Relaxed structures: Fm-3m HfC(100) on P-4m2 Si3Ge(112) [diamond structure (110)]

12 cells of HfC(100) on 3 of Si3Ge(112), with [011] along [20-1]; the film is strained by +2.4% and −3.4% in the plane and +0.3% along its normal. The learned potential PET-MAD placed the film on the substrate, for up to three pairs of terminations. DFT then relaxed up to 6 Å on each side of the interface, with the rest of the substrate held and the rest of the film rigid, and the same atoms of each slab alone.

The interface (60 C, 36 Ge, 12 H, 60 Hf and 108 Si atoms), relaxed in r2SCAN+rVV10:
276
Lattice="5.4703 7.7543 0 -10.9406 7.7543 0 0 0 48" pbc="T T F"
H -1.89 1.839 7.147
H -4.942 3.796 7.133
H 0.528 3.796 7.133
H -7.316 5.804 7.117
H -1.846 5.804 7.117
H 3.625 5.804 7.117
H -7.36 9.593 7.147
H -1.89 9.593 7.147
H -4.942 11.55 7.133
H -10.456 7.722 7.16
H -4.986 7.722 7.16
H 0.485 7.722 7.16
Si -4.063 3.798 8.341
Si 1.407 3.798 8.341
Si -4.063 11.552 8.341
Ge -2.754 5.775 8.357
Ge 2.717 5.775 8.357
Si -9.588 7.719 8.376
Si -4.117 7.719 8.376
Si 1.353 7.719 8.376
Si -8.218 9.62 8.374
Si -2.747 9.62 8.374
Si 2.723 9.62 8.374
Ge -2.753 13.53 8.357
Si -1.355 1.853 10.261
Ge 0.006 3.818 10.269
Si -6.844 5.774 10.296
Si -1.374 5.774 10.296
Si -5.474 7.686 10.288
Si -0.004 7.686 10.288
Si -6.826 9.607 10.261
Si -1.355 9.607 10.261
Ge -5.465 11.573 10.269
Ge 0.006 11.573 10.269
Si -6.844 13.529 10.296
Si -5.474 15.441 10.288
Si -4.105 3.836 12.236
Si 1.366 3.836 12.236
Si -2.733 5.747 12.217
Si 2.737 5.747 12.217
Si -9.567 7.663 12.193
Si -4.097 7.663 12.193
Si 1.374 7.663 12.193
Ge -8.206 9.629 12.212
Ge -2.736 9.629 12.212
Ge 2.735 9.629 12.212
Si -4.105 11.59 12.236
Si -2.733 13.502 12.217
Si 0 3.805 14.149
Si -6.838 5.724 14.13
Si -1.368 5.724 14.13
Ge -5.47 7.682 14.149
Ge 0 7.682 14.149
Si -5.47 11.559 14.149
Si 0 11.559 14.149
Si -6.838 13.478 14.13
Ge -5.47 15.436 14.149
Si -1.368 1.885 14.168
Si -6.838 9.64 14.168
Si -1.368 9.64 14.168
Si -4.103 3.794 16.069
Si 1.368 3.794 16.069
Ge -2.735 5.752 16.088
Ge 2.735 5.752 16.088
Si -9.573 7.71 16.107
Si -4.103 7.71 16.107
Si 1.368 7.71 16.107
Si -8.205 9.629 16.088
Si -2.735 9.629 16.088
Si 2.735 9.629 16.088
Si -4.103 11.549 16.069
Ge -2.735 13.507 16.088
Si -1.368 1.865 18.007
Ge 0 3.823 18.026
Si -6.838 5.781 18.046
Si -1.368 5.781 18.046
Si -5.47 7.7 18.026
Si 0 7.7 18.026
Si -6.838 9.619 18.007
Si -1.368 9.619 18.007
Ge -5.47 11.577 18.026
Ge 0 11.577 18.026
Si -6.838 13.535 18.046
Si -5.47 15.454 18.026
Si -9.573 7.69 19.946
Si -4.103 7.69 19.946
Si 1.368 7.69 19.946
Si -4.103 3.851 19.984
Si 1.368 3.851 19.984
Si -2.735 5.77 19.965
Si 2.735 5.77 19.965
Ge -8.205 9.648 19.965
Ge -2.735 9.648 19.965
Ge 2.735 9.648 19.965
Si -4.103 11.605 19.984
Si -2.735 13.525 19.965
Si -1.368 1.922 21.923
Si 0 3.841 21.904
Si -6.838 5.76 21.884
Si -1.368 5.76 21.884
Ge -5.47 7.718 21.904
Ge 0 7.718 21.904
Si -6.838 9.676 21.923
Si -1.368 9.676 21.923
Si -5.47 11.595 21.904
Si 0 11.595 21.904
Si -6.838 13.514 21.884
Ge -5.47 15.472 21.904
Si -4.103 3.831 23.823
Si 1.368 3.831 23.823
Ge -2.735 5.788 23.842
Ge 2.735 5.789 23.842
Si -8.205 9.666 23.842
Si -2.735 9.666 23.842
Si 2.735 9.666 23.842
Si -4.103 11.585 23.823
Ge -2.735 13.543 23.842
Si -9.573 7.746 23.861
Si -4.103 7.746 23.861
Si 1.368 7.746 23.861
Si -1.292 5.747 25.709
Si -5.55 7.772 25.678
Si -1.381 1.927 25.776
Ge 0.078 3.816 25.826
Si -6.87 5.834 25.807
Si 0.027 7.687 25.78
Si 5.432 7.75 25.797
Si -1.325 9.619 25.751
Si -6.917 9.663 25.807
Ge -5.466 11.554 25.789
Ge -0.049 11.62 25.768
Si -6.804 13.528 25.828
Si -4.032 7.692 27.394
Si -2.784 5.788 27.453
Si 1.506 7.624 27.631
Si -9.64 7.802 27.736
Ge -2.636 9.593 27.736
Ge 2.607 9.741 27.672
Si -4.01 11.551 27.693
Si -2.865 13.6 27.671
Si -4.225 3.957 27.761
Si 2.836 5.684 27.8
Si 1.37 3.846 27.868
Ge -8.164 9.675 27.886
Ge -5.25 7.5 29.333
Si -1.642 5.824 29.425
Si -0.254 4.074 29.628
Ge 0.244 7.551 29.595
Ge -0.175 0.127 29.666
Si -1.758 2.15 29.744
Si -5.601 4.017 29.739
Si -7.185 5.918 29.666
Si -6.504 9.378 29.691
Si -5.116 11.409 29.727
Si -1.256 9.546 29.751
Si -6.724 13.298 29.771
C -7.945 6.123 31.401
C -2.496 2.234 31.475
C 1.108 7.409 31.473
C -4.35 11.303 31.467
C -5.202 4.184 31.589
C -0.617 4.779 31.631
C 3.841 5.497 31.62
C -1.642 9.353 31.596
Hf -2.939 4.567 31.698
Hf 3.374 7.734 31.744
C -10.678 8.042 31.651
C -6.22 8.76 31.655
Hf -3.91 8.969 31.71
Hf 0.714 9.674 31.726
C -8.892 10.64 31.732
Hf -2.085 11.604 31.725
Hf -4.75 13.566 31.727
Hf -0.131 2.53 31.838
Hf 1.582 5.107 31.755
Hf -5.609 6.443 31.82
C -3.423 6.772 31.797
Hf -1.235 7.088 31.818
Hf -8.435 8.432 31.754
Hf -6.712 10.998 31.835
C -2.955 4.487 33.927
C 1.59 5.162 33.938
C 3.401 7.742 33.915
C -8.438 8.368 33.938
C -3.891 9.047 33.922
C 0.682 9.669 33.908
C -2.062 11.622 33.909
C -4.778 13.542 33.915
Hf -2.507 2.252 34.011
C -0.234 2.556 33.996
Hf -5.233 4.172 33.999
Hf -0.687 4.817 34.016
Hf 3.866 5.487 34.013
Hf -7.964 6.123 34.025
C -5.709 6.442 33.987
Hf -3.421 6.764 34.037
C -1.137 7.089 33.99
Hf 1.113 7.41 34.02
Hf -10.713 8.044 34.012
Hf -6.164 8.716 34.013
Hf -1.615 9.36 33.999
C -6.617 10.979 33.994
Hf -4.341 11.288 34.008
Hf -8.893 10.645 34.059
C -2.512 2.244 36.298
Hf -0.233 2.567 36.298
C -5.247 4.182 36.298
Hf -2.968 4.505 36.298
C -0.688 4.828 36.298
Hf 1.591 5.152 36.298
C -7.982 6.121 36.298
Hf -5.703 6.444 36.298
C -3.424 6.767 36.298
Hf -1.144 7.09 36.298
C 1.135 7.413 36.298
Hf 3.414 7.736 36.298
C -10.717 8.059 36.298
Hf -8.438 8.382 36.298
C -6.159 8.706 36.298
Hf -3.879 9.029 36.298
C -1.6 9.352 36.298
Hf 0.679 9.675 36.298
C -8.894 10.644 36.298
Hf -6.615 10.967 36.298
C -4.335 11.29 36.298
Hf -2.056 11.613 36.298
C -7.07 13.229 36.298
Hf -4.791 13.552 36.298
Hf -2.511 2.245 38.576
C -0.234 2.567 38.632
Hf -5.246 4.183 38.576
C -2.969 4.505 38.632
Hf -0.687 4.829 38.576
C 1.59 5.151 38.632
Hf -7.981 6.122 38.576
C -5.704 6.444 38.632
Hf -3.422 6.768 38.576
C -1.145 7.09 38.632
Hf 1.136 7.414 38.576
C 3.413 7.736 38.632
Hf -10.716 8.06 38.576
C -8.439 8.382 38.632
Hf -6.157 8.707 38.576
C -3.881 9.029 38.632
Hf -1.599 9.353 38.576
C 0.678 9.675 38.632
Hf -8.893 10.645 38.576
C -6.616 10.967 38.632
Hf -4.334 11.291 38.576
C -2.057 11.613 38.632
Hf -7.069 13.23 38.576
C -4.792 13.552 38.632
Hf -0.233 2.567 40.837
Hf -2.968 4.506 40.837
Hf 1.59 5.152 40.837
Hf -5.703 6.444 40.837
Hf -1.145 7.09 40.837
Hf 3.414 7.737 40.837
Hf -8.438 8.383 40.837
Hf -3.88 9.029 40.837
Hf 0.679 9.675 40.837
Hf -6.615 10.968 40.837
Hf -2.057 11.614 40.837
Hf -4.792 13.552 40.837
C -2.511 2.244 40.917
C -5.246 4.182 40.917
C -0.688 4.828 40.917
C -7.981 6.121 40.917
C -3.423 6.767 40.917
C 1.136 7.413 40.917
C -10.717 8.059 40.917
C -6.158 8.706 40.917
C -1.6 9.352 40.917
C -8.893 10.644 40.917
C -4.335 11.29 40.917
C -7.07 13.229 40.917

The strained slab of Fm-3m HfC(100) alone (60 C and 60 Hf atoms), relaxed in r2SCAN+rVV10:
120
Lattice="5.4703 7.7543 0 -10.9406 7.7543 0 0 0 22.4" pbc="T T F"
C -2.515 2.232 6.574
Hf -0.236 2.556 6.641
C -5.25 4.171 6.574
Hf -2.971 4.494 6.641
C -0.692 4.817 6.574
Hf 1.587 5.14 6.641
C -7.985 6.109 6.574
Hf -5.707 6.433 6.641
C -3.427 6.756 6.574
Hf -1.148 7.079 6.641
C 1.132 7.402 6.574
Hf 3.411 7.725 6.641
C -10.721 8.048 6.574
Hf -8.442 8.371 6.641
C -6.162 8.694 6.574
Hf -3.883 9.018 6.641
C -1.604 9.34 6.574
Hf 0.675 9.664 6.641
C -8.897 10.633 6.574
Hf -6.618 10.956 6.641
C -4.339 11.279 6.574
Hf -2.06 11.602 6.641
C -7.074 13.217 6.574
Hf -4.795 13.541 6.641
Hf -2.515 2.232 8.894
C -0.236 2.555 8.873
Hf -5.251 4.171 8.894
C -2.971 4.494 8.873
Hf -0.692 4.817 8.894
C 1.587 5.14 8.873
Hf -7.986 6.11 8.894
C -5.706 6.433 8.873
Hf -3.427 6.756 8.894
C -1.148 7.079 8.873
Hf 1.131 7.402 8.894
C 3.411 7.725 8.873
Hf -10.721 8.048 8.894
C -8.441 8.371 8.873
Hf -6.162 8.694 8.894
C -3.883 9.017 8.873
Hf -1.604 9.341 8.894
C 0.676 9.664 8.873
Hf -8.897 10.633 8.894
C -6.618 10.956 8.873
Hf -4.339 11.279 8.894
C -2.059 11.602 8.873
Hf -7.074 13.218 8.894
C -4.795 13.541 8.873
C -2.515 2.232 11.202
Hf -0.236 2.556 11.202
C -5.25 4.171 11.202
Hf -2.971 4.494 11.202
C -0.692 4.817 11.202
Hf 1.587 5.14 11.202
C -7.986 6.11 11.202
Hf -5.706 6.433 11.202
C -3.427 6.756 11.202
Hf -1.148 7.079 11.202
C 1.132 7.402 11.202
Hf 3.411 7.725 11.202
C -10.721 8.048 11.202
Hf -8.441 8.371 11.202
C -6.162 8.694 11.202
Hf -3.883 9.018 11.202
C -1.604 9.341 11.202
Hf 0.676 9.664 11.202
C -8.897 10.633 11.202
Hf -6.618 10.956 11.202
C -4.339 11.279 11.202
Hf -2.059 11.602 11.202
C -7.074 13.218 11.202
Hf -4.795 13.541 11.202
Hf -2.514 2.233 13.479
C -0.237 2.556 13.535
Hf -5.249 4.172 13.479
C -2.972 4.494 13.535
Hf -0.691 4.818 13.479
C 1.586 5.14 13.535
Hf -7.984 6.111 13.479
C -5.707 6.433 13.535
Hf -3.426 6.757 13.479
C -1.149 7.079 13.535
Hf 1.133 7.403 13.479
C 3.41 7.725 13.535
Hf -10.72 8.049 13.479
C -8.442 8.371 13.535
Hf -6.161 8.695 13.479
C -3.884 9.018 13.535
Hf -1.602 9.342 13.479
C 0.675 9.664 13.535
Hf -8.896 10.634 13.479
C -6.619 10.956 13.535
Hf -4.338 11.28 13.479
C -2.06 11.602 13.535
Hf -7.073 13.219 13.479
C -4.796 13.541 13.535
Hf -0.237 2.556 15.74
Hf -2.972 4.495 15.74
Hf 1.587 5.141 15.74
Hf -5.707 6.433 15.74
Hf -1.148 7.079 15.74
Hf 3.41 7.726 15.74
Hf -8.442 8.372 15.74
Hf -3.883 9.018 15.74
Hf 0.675 9.664 15.74
Hf -6.619 10.957 15.74
Hf -2.06 11.603 15.74
Hf -4.795 13.541 15.74
C -2.515 2.232 15.82
C -5.25 4.171 15.82
C -0.691 4.817 15.82
C -7.985 6.11 15.82
C -3.426 6.756 15.82
C 1.132 7.402 15.82
C -10.72 8.048 15.82
C -6.161 8.694 15.82
C -1.603 9.341 15.82
C -8.897 10.633 15.82
C -4.338 11.279 15.82
C -7.073 13.218 15.82
